Relaxed point defects in CdAlInO4 (P4122)

Each is one defect in a periodic cell, named by the atoms that it adds and removes. Nearby atoms may have rearranged, and its site needn't be the most stable one. Unless it was free, the lattice is the bulk crystal's, which may come from another functional.

One O vacancy (Al16Cd16In16O63, charge +2), loosely relaxed in r2SCAN:
111
Lattice="6.2382 6.2382 -8.6629 6.2382 -6.2382 -8.6629 -6.2382 6.2382 -8.6629" pbc="T T T"
Al 4.831 6.229 -23.823
O 6.112 4.843 -23.569
O 4.822 6.137 -21.9
O 4.822 3.481 -21.676
Al 6.224 4.82 -21.656
O 7.625 3.459 -21.647
O 6.344 4.831 -19.724
In 7.66 3.127 -19.504
O 2.765 4.834 -19.511
O 2.756 7.655 -19.534
Cd 4.639 4.665 -18.415
Al 6.251 1.411 -17.563
O 1.397 6.359 -17.594
Al 0.018 1.413 -17.318
In 3.135 1.423 -17.308
In 9.371 1.388 -17.339
O 7.584 2.695 -17.255
O 1.442 2.769 -17.316
In 3.12 7.653 -17.345
O 1.404 8.993 -17.346
O 4.914 2.744 -17.24
O 11.1 0.105 -17.08
O 4.835 6.354 -17.086
O 4.998 0.19 -16.917
Cd 1.555 4.677 -16.268
Cd 1.507 10.857 -16.272
O -0.092 1.394 -15.398
O -0.115 7.637 -15.415
O 3.383 -1.477 -15.156
O 9.692 -1.399 -15.164
O 9.711 1.403 -15.193
In -1.39 3.126 -15.171
In 4.727 3.24 -15.163
O 3.431 4.878 -15.157
Al -1.413 6.237 -15.171
Al 4.808 6.266 -15.164
O 3.46 7.646 -15.174
In -1.424 9.356 -15.174
Al 4.634 -0.181 -15.117
O 3.597 1.411 -15.128
O 6.091 -1.354 -14.924
O -0.108 4.841 -14.919
O 6.117 4.833 -14.931
Cd 1.596 1.582 -14.056
Cd 1.576 7.827 -14.091
Cd 8.109 1.626 -13.846
O 4.807 -0.115 -13.255
O -1.386 6.117 -13.252
O 4.847 6.13 -13.243
O 4.822 -2.768 -13.01
O 7.63 -2.766 -12.998
Al 6.224 -1.426 -12.993
In 9.353 -1.428 -13.006
O -1.412 3.461 -13.01
O 1.42 3.464 -12.986
O 4.84 3.461 -13.033
O 7.636 3.49 -12.996
In -3.101 4.843 -12.992
Al 0.004 4.815 -13.004
In 3.116 4.844 -12.985
Al 6.243 4.846 -12.994
In 3.089 -1.456 -12.949
O 7.604 -0.113 -12.78
O 1.4 6.121 -12.765
O 1.396 -0.122 -12.743
Cd -1.633 7.835 -12.002
Cd -1.556 1.595 -11.898
Cd 4.632 1.59 -11.9
O 6.345 -1.391 -11.084
O 0.11 4.847 -11.071
O 6.357 4.85 -11.075
Al 1.438 6.223 -10.874
In 7.652 -3.115 -10.828
O 2.763 -1.423 -10.803
Al 1.412 0 -10.815
Al 7.641 0.006 -10.832
O 2.763 1.397 -10.821
In 1.417 3.117 -10.823
In 7.644 3.136 -10.813
O -3.444 4.843 -10.818
O 2.779 4.837 -10.838
O -3.43 7.652 -10.788
O 2.763 7.658 -10.82
O 0.1 7.636 -10.691
O 6.374 -4.842 -10.575
O 0.115 1.394 -10.573
O 6.344 1.404 -10.603
Cd 4.662 -1.594 -9.734
Cd 4.654 4.641 -9.742
Cd -1.564 4.678 -9.716
O 1.392 0.105 -8.9
O 1.377 6.349 -8.937
O -4.799 6.356 -8.889
O 4.842 -3.484 -8.66
Al 0.005 1.417 -8.661
In 3.118 1.403 -8.662
Al 6.23 1.414 -8.672
O 1.406 2.767 -8.667
O 4.829 2.765 -8.664
O -1.409 2.788 -8.647
O 4.843 0.106 -8.424
Cd 1.603 -1.589 -7.589
Cd 1.578 4.641 -7.589
O -0.109 1.391 -6.74
O 3.468 -1.421 -6.494
O 3.471 1.399 -6.503
In -1.416 3.079 -6.487
Cd 1.597 1.589 -5.422
O 1.414 -0.104 -4.081
Cd -1.571 1.585 -3.234
Al 1.437 0.005 -2.158

One O vacancy (Al16Cd16In16O63, charge +1, atomic moments summing to 0.6 μB), relaxed in r2SCAN:
111
Lattice="6.2382 6.2382 -8.6629 6.2382 -6.2382 -8.6629 -6.2382 6.2382 -8.6629" pbc="T T T"
Al 4.808 6.242 -23.822
O 6.106 4.847 -23.576
O 4.831 6.141 -21.906
O 4.807 3.491 -21.675
O 7.622 3.461 -21.656
Al 6.215 4.826 -21.661
O 6.341 4.833 -19.731
In 7.658 3.125 -19.514
O 2.768 4.845 -19.515
O 2.769 7.643 -19.486
Cd 4.638 4.652 -18.405
O 1.395 6.345 -17.574
Al 6.25 1.419 -17.542
Al 0.011 1.426 -17.314
In 3.135 1.447 -17.292
In 9.365 1.397 -17.33
O 4.908 2.741 -17.27
O 7.6 2.723 -17.313
O 1.428 2.782 -17.315
In 3.121 7.644 -17.328
O 1.408 8.993 -17.34
O 11.091 0.113 -17.081
O 4.847 6.347 -17.081
O 4.987 0.181 -16.933
Cd 1.512 10.863 -16.273
Cd 1.606 4.672 -16.225
O -0.116 1.401 -15.394
O -0.116 7.639 -15.409
O 3.396 -1.479 -15.158
O 9.687 -1.396 -15.171
O 9.656 1.409 -15.166
In -1.422 3.116 -15.157
O 3.514 4.785 -15.16
Al -1.412 6.235 -15.168
Al 4.835 6.227 -15.159
O 3.467 7.609 -15.164
In -1.428 9.361 -15.169
Al 4.653 -0.16 -15.119
O 3.56 1.389 -15.132
In 4.907 3.124 -15.113
O 6.09 -1.365 -14.92
O -0.107 4.836 -14.924
O 6.167 4.864 -14.896
Cd 7.659 1.626 -14.185
Cd 1.592 1.583 -14.071
Cd 1.579 7.822 -14.09
O 4.8 -0.124 -13.245
O -1.384 6.121 -13.25
O 4.857 6.128 -13.231
O 4.824 -2.773 -13.003
O 7.633 -2.754 -12.997
In 3.09 -1.45 -12.961
Al 6.231 -1.412 -12.991
In 9.338 -1.38 -13.014
O -1.395 3.472 -13.004
O 1.421 3.461 -12.989
O 4.858 3.479 -12.969
O 7.661 3.474 -12.982
In -3.103 4.826 -12.984
Al 0.009 4.815 -13.008
In 3.136 4.816 -13.002
Al 6.268 4.845 -12.969
O 7.606 -0.075 -12.791
O 1.417 6.111 -12.774
O 1.392 -0.121 -12.748
Cd -1.634 7.841 -11.993
Cd -1.593 1.599 -11.914
Cd 4.645 1.586 -11.898
O 6.349 -1.383 -11.085
O 0.116 4.848 -11.073
O 6.381 4.858 -11.05
Al 1.445 6.223 -10.875
In 7.659 -3.105 -10.828
O 2.763 -1.417 -10.814
Al 1.405 0.003 -10.822
Al 7.649 0.015 -10.835
O 2.763 1.397 -10.823
In 1.412 3.115 -10.831
In 7.665 3.122 -10.829
O -3.43 4.844 -10.804
O 2.78 4.831 -10.84
O -3.43 7.663 -10.777
O 2.769 7.653 -10.826
O 0.104 7.629 -10.688
O 6.378 -4.834 -10.569
O 0.104 1.397 -10.58
O 6.35 1.401 -10.588
Cd 4.666 -1.59 -9.736
Cd 4.661 4.646 -9.749
Cd -1.555 4.681 -9.705
O 1.394 0.107 -8.905
O -4.802 6.371 -8.876
O 1.379 6.354 -8.938
O 4.83 -3.475 -8.657
Al 0.003 1.416 -8.663
In 3.119 1.407 -8.662
Al 6.235 1.414 -8.667
O 1.405 2.77 -8.671
O 4.828 2.769 -8.661
O -1.408 2.784 -8.638
O 4.841 0.111 -8.423
Cd 1.607 -1.593 -7.591
Cd 1.567 4.65 -7.59
O -0.102 1.392 -6.74
O 3.472 -1.408 -6.49
O 3.469 1.403 -6.503
In -1.418 3.07 -6.478
Cd 1.597 1.591 -5.41
O 1.429 -0.093 -4.06
Cd -1.566 1.579 -3.231
Al 1.451 0.009 -2.141

One Cd vacancy (Al16Cd15In16O64, charge -2), loosely relaxed in r2SCAN:
111
Lattice="6.2382 6.2382 -8.6629 6.2382 -6.2382 -8.6629 -6.2382 6.2382 -8.6629" pbc="T T T"
Al 4.861 6.256 -23.828
O 6.109 4.813 -23.584
O 4.814 6.107 -21.904
O 4.822 3.455 -21.664
O 7.649 3.475 -21.667
Al 6.257 4.86 -21.659
O 6.328 4.811 -19.715
In 7.673 3.127 -19.516
O 2.768 4.827 -19.499
O 2.775 7.64 -19.493
O 6.366 1.413 -19.25
Cd 4.642 4.63 -18.391
O 1.393 6.338 -17.566
O 1.398 2.772 -17.353
Al -0.003 1.4 -17.293
Al 6.246 1.428 -17.335
In 9.366 1.43 -17.31
O 4.832 2.761 -17.317
O 7.655 2.784 -17.349
In 3.117 7.643 -17.33
O 1.404 9.01 -17.331
In 3.085 1.396 -17.221
O 4.877 0.105 -17.106
O 11.051 0.088 -17.11
O 4.841 6.35 -17.086
Cd 1.591 4.605 -16.214
O -0.117 1.357 -15.439
O 6.187 1.395 -15.424
O -0.12 7.636 -15.414
O 3.493 -1.416 -15.188
O 9.693 -1.417 -15.161
Al 4.841 0.02 -15.179
O 3.546 1.37 -15.16
O 9.713 1.409 -15.157
O 3.483 4.841 -15.175
Al -1.421 6.225 -15.168
Al 4.82 6.225 -15.166
O 3.467 7.639 -15.173
In -1.422 9.355 -15.159
In -1.282 3.064 -15.113
In 4.791 3.077 -15.137
O 6.145 -1.408 -14.921
O 6.126 4.828 -14.917
O -0.11 4.879 -14.915
Cd 7.85 1.584 -14.072
Cd 1.584 7.848 -14.087
O 4.88 -0.111 -13.246
O -1.406 6.144 -13.239
O 4.829 6.123 -13.243
O 7.635 -2.784 -12.978
O 4.798 -2.744 -13.005
Al 6.227 -1.422 -12.993
In 9.356 -1.422 -13.003
In 3.066 -1.282 -13.049
O -1.416 3.493 -12.975
O 1.372 3.544 -13
O 4.843 3.482 -12.986
O 7.644 3.468 -12.986
Al 0.023 4.839 -12.983
In 3.078 4.789 -13.024
Al 6.228 4.819 -12.995
O 1.358 -0.117 -12.721
O 7.638 -0.122 -12.748
O 1.396 6.184 -12.736
Cd -1.555 1.582 -11.955
Cd 4.606 1.59 -11.948
Cd -1.59 7.826 -11.881
O 6.35 -1.404 -11.071
O 6.354 4.84 -11.075
O 0.107 4.874 -11.056
Al 1.403 -0.006 -10.868
In 1.402 3.083 -10.943
In 7.654 -3.133 -10.816
O 2.777 -1.405 -10.841
Al 7.652 -0.009 -10.83
O 2.776 1.394 -10.807
In 7.649 3.115 -10.83
O -3.469 4.823 -10.843
O 2.766 4.831 -10.844
Al 1.43 6.244 -10.825
O -3.462 7.634 -10.786
O 2.787 7.652 -10.814
O 0.094 1.383 -10.577
O 6.34 1.392 -10.595
Cd 4.633 4.64 -9.767
Cd 4.638 -1.602 -9.748
Cd -1.588 4.647 -9.748
O 1.389 0.105 -8.907
O -4.852 6.329 -8.92
O 1.414 6.364 -8.911
O 4.834 -3.465 -8.658
Al -0.001 1.419 -8.678
In 3.108 1.411 -8.681
Al 6.231 1.411 -8.669
O -1.415 2.765 -8.655
O 1.398 2.772 -8.714
O 4.828 2.764 -8.662
O 4.836 0.109 -8.428
Cd 1.604 -1.595 -7.574
Cd 1.589 4.645 -7.62
Cd -4.656 4.679 -7.547
O -0.112 1.396 -6.745
O 3.494 -1.442 -6.494
O 3.455 1.394 -6.518
In -1.421 3.122 -6.491
Cd 1.586 1.586 -5.416
In 3.124 -1.419 -4.345
O 1.398 -0.112 -4.089
Cd -1.592 1.604 -3.263
Al 1.422 -0.001 -2.156
O 0.106 1.387 -1.927

One Cd vacancy (Al16Cd15In16O64, charge -1, atomic moments summing to 0.9 μB), loosely relaxed in r2SCAN:
111
Lattice="6.2382 6.2382 -8.6629 6.2382 -6.2382 -8.6629 -6.2382 6.2382 -8.6629" pbc="T T T"
Al 4.834 6.222 -23.813
O 6.11 4.814 -23.582
O 4.819 6.104 -21.899
O 4.821 3.452 -21.665
O 7.649 3.48 -21.668
Al 6.235 4.833 -21.664
O 6.336 4.821 -19.727
In 7.674 3.127 -19.513
O 2.769 4.826 -19.497
O 2.77 7.639 -19.494
O 6.369 1.415 -19.25
Cd 4.645 4.634 -18.395
O 1.391 6.337 -17.569
Al 0.015 1.403 -17.32
Al 6.251 1.429 -17.335
In 9.368 1.43 -17.311
O 1.4 2.765 -17.344
O 4.836 2.763 -17.318
O 7.661 2.786 -17.347
In 3.116 7.642 -17.332
O 1.402 9.006 -17.332
In 3.099 1.395 -17.244
O 4.879 0.106 -17.105
O 11.071 0.099 -17.088
O 4.842 6.348 -17.089
Cd 1.592 4.614 -16.22
O -0.135 1.36 -15.429
O 6.183 1.398 -15.421
O -0.121 7.635 -15.414
O 3.492 -1.415 -15.186
O 9.69 -1.419 -15.159
Al 4.845 0.013 -15.177
O 3.542 1.373 -15.171
O 9.729 1.407 -15.153
O 3.481 4.839 -15.173
Al -1.424 6.231 -15.168
Al 4.821 6.228 -15.169
O 3.468 7.64 -15.175
In -1.425 9.347 -15.163
In -1.325 3.101 -15.111
In 4.798 3.085 -15.14
O 6.142 -1.405 -14.922
O 6.124 4.829 -14.917
O -0.11 4.875 -14.914
Cd 7.848 1.586 -14.067
Cd 1.587 7.845 -14.094
O 4.874 -0.111 -13.248
O -1.405 6.143 -13.239
O 4.832 6.124 -13.245
O 7.635 -2.784 -12.98
O 4.805 -2.75 -13.008
Al 6.231 -1.423 -12.994
In 9.35 -1.426 -12.996
In 3.091 -1.316 -13.048
O -1.414 3.492 -12.975
O 1.373 3.544 -12.994
O 4.84 3.482 -12.99
O 7.643 3.468 -12.986
Al 0.012 4.849 -12.984
In 3.09 4.802 -13.024
Al 6.23 4.819 -12.994
O 1.361 -0.139 -12.729
O 7.637 -0.122 -12.749
O 1.4 6.18 -12.739
Cd -1.569 1.584 -11.944
Cd 4.611 1.59 -11.945
Cd -1.59 7.823 -11.882
O 6.348 -1.406 -11.071
O 6.351 4.842 -11.072
O 0.11 4.874 -11.057
O 2.777 -1.395 -10.854
In 1.4 3.091 -10.917
In 7.656 -3.13 -10.818
Al 1.403 0.003 -10.849
Al 7.65 -0.007 -10.83
O 2.767 1.394 -10.815
In 7.646 3.114 -10.829
O -3.47 4.824 -10.84
O 2.77 4.832 -10.845
Al 1.433 6.247 -10.825
O -3.463 7.634 -10.788
O 2.793 7.655 -10.812
O 0.095 1.384 -10.585
O 6.337 1.391 -10.595
Cd 4.637 4.645 -9.762
Cd 4.642 -1.599 -9.747
Cd -1.589 4.645 -9.748
O 1.389 0.105 -8.911
O -4.848 6.331 -8.914
O 1.42 6.365 -8.91
Al -0.004 1.418 -8.678
In 3.109 1.412 -8.68
Al 6.231 1.411 -8.671
O -1.414 2.763 -8.66
O 1.398 2.77 -8.711
O 4.825 2.768 -8.663
O 4.851 -3.468 -8.638
O 4.834 0.108 -8.428
Cd 1.596 -1.588 -7.571
Cd 1.583 4.643 -7.618
Cd -4.652 4.666 -7.556
O -0.111 1.394 -6.749
O 3.483 -1.429 -6.492
O 3.453 1.396 -6.518
In -1.417 3.118 -6.499
Cd 1.583 1.584 -5.416
In 3.119 -1.414 -4.339
O 1.395 -0.112 -4.087
Cd -1.587 1.599 -3.27
Al 1.422 -0.005 -2.158
O 0.107 1.388 -1.927

One Al vacancy (Al15Cd16In16O64, charge -3), loosely relaxed in r2SCAN:
111
Lattice="6.2382 6.2382 -8.6629 6.2382 -6.2382 -8.6629 -6.2382 6.2382 -8.6629" pbc="T T T"
Al 4.766 6.249 -23.765
O 6.087 4.815 -23.511
O 4.772 6.051 -21.802
O 4.839 3.426 -21.617
O 7.631 3.467 -21.616
In 3.08 4.76 -21.562
Al 6.196 4.809 -21.61
O 6.323 4.833 -19.687
In 7.65 3.112 -19.458
O 2.73 4.859 -19.464
O 2.788 7.652 -19.497
Cd 4.584 4.608 -18.379
O 1.386 6.417 -17.572
In 3.063 1.385 -17.336
Al 6.238 1.391 -17.328
In 9.413 1.383 -17.319
O 4.863 2.737 -17.322
O 7.614 2.737 -17.333
O 1.745 2.976 -17.332
In 3.124 7.686 -17.342
O 1.41 9.043 -17.342
O 4.859 0.092 -17.067
O 4.842 6.365 -17.095
O 10.763 -0.123 -16.904
Cd 1.635 4.743 -16.231
Cd 1.486 10.972 -16.225
O 6.121 1.375 -15.398
O -0.106 7.672 -15.399
In -1.322 3.073 -15.292
Al 4.813 -0.005 -15.158
In 4.827 3.111 -15.197
Al -1.401 6.247 -15.172
Al 4.847 6.24 -15.171
O 3.466 7.652 -15.174
O 3.443 -1.408 -15.14
O -0.231 1.343 -15.085
O 3.489 1.392 -15.144
O 9.656 1.418 -15.109
O 3.515 4.859 -15.149
In -1.449 9.371 -15.133
O 9.612 -1.499 -14.99
O 6.155 4.832 -14.968
O 6.121 -1.401 -14.901
O -0.08 4.87 -14.945
Cd 7.815 1.539 -14.08
Cd 1.59 1.588 -14.119
Cd 1.587 7.85 -14.066
O -1.357 6.126 -13.27
O 4.88 6.128 -13.266
O 4.824 -0.111 -13.223
O -1.346 3.472 -13.06
O 4.787 -2.758 -12.996
In 3.086 -1.397 -12.994
Al 6.22 -1.424 -12.962
O 7.639 3.426 -13.039
O 1.452 3.48 -12.997
O 4.847 3.467 -13.04
Al 0.02 4.814 -13.031
In 3.154 4.841 -12.999
Al 6.282 4.809 -13.045
O 7.586 -2.765 -12.932
O 1.415 6.126 -12.77
O 1.359 -0.111 -12.727
O 7.597 -0.112 -12.722
Cd -1.573 1.614 -11.993
Cd 4.652 1.612 -11.927
Cd -1.576 7.777 -11.913
O 0.119 4.837 -11.091
O 6.391 4.816 -11.143
O 6.32 -1.368 -11.048
O -3.372 4.739 -11.002
In 7.688 3.134 -10.859
O 2.796 4.829 -10.853
O -3.416 7.657 -10.883
O 2.725 -1.379 -10.843
Al 1.392 0.001 -10.822
Al 7.64 0.009 -10.82
O 2.773 1.413 -10.818
In 1.423 3.132 -10.842
Al 1.426 6.233 -10.835
O 2.75 7.63 -10.848
In 7.562 -3.165 -10.7
O 0.105 1.412 -10.587
O 6.346 1.434 -10.595
O 0.119 7.613 -10.595
Cd 4.606 -1.496 -9.762
Cd -1.621 4.686 -9.761
Cd 4.752 4.732 -9.768
O -4.525 6.117 -9.088
O 1.397 0.127 -8.898
O 1.379 6.33 -8.926
O 4.491 -3.263 -8.658
Al 0 1.434 -8.665
Al 6.239 1.478 -8.665
O -1.4 2.791 -8.653
O 1.401 2.791 -8.677
In 3.116 1.447 -8.649
O 4.829 2.805 -8.65
O 4.854 0.178 -8.42
Cd 1.656 -1.631 -7.614
Cd 1.622 4.686 -7.568
O -0.104 1.412 -6.743
O 3.51 -1.38 -6.529
O 3.451 1.413 -6.494
In -1.422 3.132 -6.488
Cd 1.573 1.613 -5.335
In 3.16 -1.478 -4.43
O 1.468 -0.187 -4.19
Cd -1.588 1.588 -3.211
Al 1.473 0.011 -2.227
O 0.232 1.344 -2.245

One Al vacancy (Al15Cd16In16O64, charge -2, atomic moments summing to 0.9 μB), loosely relaxed in r2SCAN:
111
Lattice="6.2382 6.2382 -8.6629 6.2382 -6.2382 -8.6629 -6.2382 6.2382 -8.6629" pbc="T T T"
Al 4.747 6.23 -23.75
O 6.084 4.815 -23.52
O 4.774 6.069 -21.818
O 4.826 3.436 -21.623
O 7.627 3.469 -21.622
In 3.076 4.766 -21.57
Al 6.198 4.809 -21.616
O 6.321 4.838 -19.699
In 7.642 3.115 -19.463
O 2.736 4.858 -19.466
O 2.784 7.653 -19.494
Cd 4.595 4.619 -18.379
O 1.387 6.413 -17.571
In 3.079 1.398 -17.333
Al 6.238 1.395 -17.327
In 9.395 1.404 -17.323
O 4.861 2.743 -17.321
O 7.612 2.746 -17.334
O 1.718 2.952 -17.324
In 3.123 7.68 -17.336
O 1.41 9.045 -17.343
O 4.851 0.095 -17.07
O 4.843 6.366 -17.09
O 10.804 -0.103 -16.91
Cd 1.641 4.74 -16.231
Cd 1.5 10.945 -16.211
O 6.123 1.374 -15.398
O -0.105 7.668 -15.399
In -1.338 3.093 -15.3
Al 4.813 -0.005 -15.155
In 4.835 3.114 -15.19
Al -1.4 6.248 -15.174
Al 4.848 6.242 -15.167
O 3.468 7.651 -15.168
O 3.442 -1.409 -15.141
O -0.223 1.321 -15.15
O 3.487 1.394 -15.147
O 9.666 1.416 -15.12
O 3.518 4.856 -15.144
In -1.444 9.363 -15.135
O 9.619 -1.478 -15.021
O 6.157 4.838 -14.954
O 6.117 -1.405 -14.896
O -0.082 4.864 -14.947
Cd 7.818 1.547 -14.078
Cd 1.593 1.589 -14.121
Cd 1.587 7.846 -14.065
O -1.361 6.123 -13.267
O 4.883 6.133 -13.253
O 4.822 -0.114 -13.222
O -1.35 3.461 -13.071
O 4.79 -2.763 -12.99
In 3.085 -1.397 -12.991
Al 6.217 -1.424 -12.959
O 7.652 3.437 -13.031
O 1.449 3.473 -13.004
O 4.852 3.47 -13.032
Al 0.022 4.813 -13.033
In 3.152 4.839 -12.999
Al 6.281 4.81 -13.037
O 7.589 -2.776 -12.923
O 1.417 6.123 -12.769
O 1.355 -0.105 -12.739
O 7.6 -0.115 -12.725
Cd -1.581 1.616 -11.969
Cd 4.65 1.608 -11.926
Cd -1.577 7.784 -11.915
Cd 4.64 7.829 -11.877
O 0.122 4.833 -11.095
O 6.396 4.819 -11.133
O 6.322 -1.374 -11.045
O -3.378 4.76 -10.978
In 7.684 3.127 -10.857
O -3.425 7.654 -10.872
O 2.721 -1.381 -10.847
Al 1.391 0.004 -10.825
Al 7.639 0.01 -10.818
O 2.771 1.413 -10.822
In 1.425 3.128 -10.844
O 2.799 4.83 -10.85
Al 1.426 6.233 -10.836
O 2.751 7.633 -10.846
In 7.576 -3.148 -10.695
O 0.104 1.413 -10.588
O 6.344 1.431 -10.594
O 0.115 7.612 -10.594
Cd 4.598 -1.496 -9.761
Cd -1.597 4.676 -9.757
Cd 4.741 4.71 -9.778
O -4.547 6.125 -9.08
O 1.396 0.128 -8.902
O 1.387 6.334 -8.922
O 4.519 -3.282 -8.672
Al 0 1.433 -8.665
In 3.117 1.442 -8.655
Al 6.238 1.473 -8.665
O -1.403 2.789 -8.651
O 1.403 2.789 -8.678
O 4.83 2.808 -8.649
O 4.852 0.175 -8.422
Cd 1.643 -1.618 -7.613
Cd 1.598 4.677 -7.573
O -0.104 1.412 -6.74
O 3.503 -1.379 -6.527
O 3.455 1.414 -6.496
In -1.424 3.128 -6.487
Cd 1.582 1.615 -5.36
In 3.163 -1.473 -4.426
O 1.466 -0.169 -4.168
Al 1.493 -0.006 -2.233
O 0.227 1.326 -2.204

One In vacancy (Al16Cd16In15O64, charge -3), loosely relaxed in r2SCAN:
111
Lattice="6.2382 6.2382 -8.6629 6.2382 -6.2382 -8.6629 -6.2382 6.2382 -8.6629" pbc="T T T"
Al 4.822 6.23 -23.82
O 6.15 4.837 -23.578
O 4.854 6.118 -21.89
O 4.867 3.453 -21.651
Al 6.261 4.823 -21.655
O 7.668 3.472 -21.634
In 3.139 4.802 -21.63
O 6.367 4.85 -19.735
In 7.66 3.117 -19.47
O 2.807 4.861 -19.477
O 2.769 7.668 -19.481
In 1.502 3.07 -19.395
Cd 4.663 4.612 -18.369
O 1.404 6.382 -17.564
Al 0.049 1.405 -17.352
Al 6.196 1.403 -17.305
In 9.36 1.39 -17.328
O 1.213 2.837 -17.344
O 5.033 2.836 -17.314
O 7.727 2.76 -17.345
In 3.121 7.694 -17.328
O 1.399 9.041 -17.324
O 11.037 0.093 -17.062
O 4.838 6.381 -17.094
O 5.008 0.047 -16.982
Cd 1.579 4.614 -16.289
Cd 7.79 4.623 -16.246
O -0.137 1.381 -15.404
O 6.193 1.409 -15.373
O -0.104 7.636 -15.403
In 4.741 3.069 -15.263
Al 4.836 0.035 -15.162
In -1.416 3.117 -15.184
O 3.436 4.86 -15.181
Al -1.421 6.243 -15.156
Al 4.814 6.237 -15.176
O 3.474 7.668 -15.175
O 3.489 -1.423 -15.116
O 9.709 -1.425 -15.134
O 9.716 1.391 -15.136
In -1.393 9.359 -15.15
O 6.085 4.827 -14.953
O 6.168 -1.421 -14.865
O -0.123 4.851 -14.921
O 3.61 1.381 -14.832
Cd 1.625 1.576 -14.202
Cd 7.84 1.569 -14.061
Cd 1.602 7.837 -14.07
O 4.808 6.122 -13.272
O 4.909 -0.185 -13.159
O -1.401 6.137 -13.238
O 4.841 -2.797 -12.992
O 7.667 -2.753 -12.962
Al 6.273 -1.451 -12.953
In 3.149 -1.398 -12.984
O 7.64 3.441 -13.001
O -1.425 3.472 -13.02
O 1.376 3.453 -13.005
O 4.813 3.485 -13.033
Al -0.018 4.823 -13.001
In 3.104 4.802 -13.028
Al 6.208 4.787 -13.042
O 1.406 -0.102 -12.755
O 1.39 6.118 -12.767
O 7.673 -0.117 -12.723
Cd 4.64 1.594 -12.005
Cd -1.597 1.599 -11.923
Cd 4.642 7.807 -11.934
Cd -1.619 7.815 -11.789
O -3.605 7.619 -11.166
O 0.093 4.838 -11.078
O 6.313 4.817 -11.13
O 6.396 -1.411 -11.042
O -3.486 4.816 -10.878
O 2.773 4.813 -10.86
O 2.768 7.63 -10.857
O 2.786 -1.395 -10.824
Al 1.426 0.005 -10.838
Al 7.666 -0.001 -10.819
O 2.778 1.416 -10.824
In 1.397 3.122 -10.844
In 7.627 3.137 -10.835
Al 1.423 6.231 -10.837
O 0.109 1.397 -10.591
O 6.334 1.402 -10.592
O 0.144 7.619 -10.59
Cd 4.672 4.67 -9.754
Cd 4.691 -1.615 -9.747
Cd -1.66 4.799 -9.702
O -5.002 6.287 -9.014
O 1.396 0.117 -8.908
O 1.445 6.332 -8.932
Al -0.001 1.432 -8.664
In 3.122 1.413 -8.664
Al 6.243 1.432 -8.668
O -1.395 2.803 -8.669
O 1.414 2.776 -8.679
O 4.829 2.776 -8.651
O 4.757 -3.478 -8.648
O 4.846 0.116 -8.422
Cd 1.571 4.67 -7.576
Cd -4.575 4.799 -7.629
O -0.093 1.402 -6.74
O 3.457 -1.395 -6.506
O 3.465 1.415 -6.505
In -1.385 3.137 -6.495
Cd 1.602 1.594 -5.326
In 3.095 -1.397 -4.347
O 1.333 -0.186 -4.173
Al 1.406 0.036 -2.171
O 0.051 1.409 -1.958

One In vacancy (Al16Cd16In15O64, charge -2, atomic moments summing to 0.9 μB), loosely relaxed in r2SCAN:
111
Lattice="6.2382 6.2382 -8.6629 6.2382 -6.2382 -8.6629 -6.2382 6.2382 -8.6629" pbc="T T T"
Al 4.829 6.23 -23.821
O 6.155 4.839 -23.584
O 4.855 6.118 -21.896
O 4.865 3.456 -21.657
Al 6.262 4.822 -21.658
O 7.668 3.47 -21.641
In 3.14 4.805 -21.636
Cd 4.643 7.832 -20.584
O 6.363 4.845 -19.735
In 7.66 3.117 -19.482
O 2.802 4.848 -19.48
O 2.768 7.663 -19.481
Cd 4.659 4.623 -18.382
O 1.406 6.375 -17.564
Al 0.02 1.419 -17.351
Al 6.223 1.418 -17.305
In 9.359 1.39 -17.328
O 1.216 2.829 -17.345
O 5.028 2.829 -17.312
O 7.714 2.762 -17.341
Al 0.005 7.666 -17.33
In 3.122 7.688 -17.328
O 1.403 9.044 -17.326
O 11.057 0.095 -17.079
O 4.837 6.374 -17.094
O 4.99 0.073 -16.996
Cd 1.584 4.624 -16.275
Cd 7.799 4.636 -16.241
O -0.133 1.385 -15.409
O 6.189 1.407 -15.378
O -0.102 7.632 -15.405
O 9.715 1.388 -15.152
In -1.416 3.117 -15.173
In 4.748 3.072 -15.238
O 3.441 4.848 -15.176
Al -1.418 6.241 -15.157
Al 4.813 6.234 -15.175
O 3.474 7.663 -15.175
In -1.389 9.355 -15.152
O 3.494 -1.412 -15.127
O 9.72 -1.42 -15.142
Al 4.835 0.039 -15.14
O 6.156 -1.407 -14.886
O 3.595 1.383 -14.876
O -0.12 4.845 -14.921
O 6.086 4.822 -14.949
Cd 1.619 1.579 -14.181
Cd 7.843 1.574 -14.058
Cd 1.6 7.832 -14.072
O 4.811 6.122 -13.267
O 4.904 -0.174 -13.165
O -1.4 6.136 -13.238
O 4.841 -2.789 -12.998
O 7.665 -2.756 -12.978
In 3.142 -1.396 -12.987
Al 6.272 -1.446 -12.961
O 7.639 3.449 -12.997
O -1.425 3.47 -13.014
O 1.378 3.456 -13
O 4.816 3.483 -13.018
Al -0.019 4.822 -12.999
In 3.103 4.806 -13.021
Al 6.209 4.793 -13.034
O 1.405 -0.102 -12.756
O 1.388 6.118 -12.76
O 7.67 -0.118 -12.728
Cd 4.641 1.593 -11.979
Cd 4.638 7.813 -11.936
Cd -1.614 7.817 -11.813
O 0.089 4.839 -11.072
O 6.325 4.832 -11.109
O -3.591 7.62 -11.119
O 6.395 -1.417 -11.045
O -3.489 4.826 -10.867
O 2.763 4.818 -10.852
In 7.733 -3.166 -10.757
O 2.784 -1.4 -10.827
Al 1.424 0.002 -10.837
Al 7.667 -0.004 -10.82
O 2.774 1.412 -10.823
In 1.394 3.118 -10.841
In 7.632 3.133 -10.835
Al 1.416 6.23 -10.835
O 2.767 7.627 -10.841
O 0.107 1.393 -10.589
O 6.341 1.398 -10.59
O 0.138 7.622 -10.584
Cd 4.683 -1.602 -9.752
Cd 4.656 4.651 -9.762
Cd -1.656 4.774 -9.717
O -4.982 6.315 -8.998
O 1.395 0.113 -8.909
O 1.424 6.333 -8.914
O 4.768 -3.476 -8.651
Al -0.002 1.428 -8.665
In 3.122 1.409 -8.665
O -1.398 2.806 -8.669
O 1.412 2.772 -8.678
O 4.831 2.773 -8.653
O 4.847 0.113 -8.421
Cd 1.588 4.65 -7.569
Cd -4.578 4.775 -7.615
O -0.099 1.399 -6.742
O 3.46 -1.4 -6.503
O 3.469 1.412 -6.507
In -1.389 3.132 -6.497
Cd 1.602 1.593 -5.354
In 3.101 -1.397 -4.344
O 1.339 -0.174 -4.167
Al 1.408 0.039 -2.192
O 0.054 1.407 -1.953
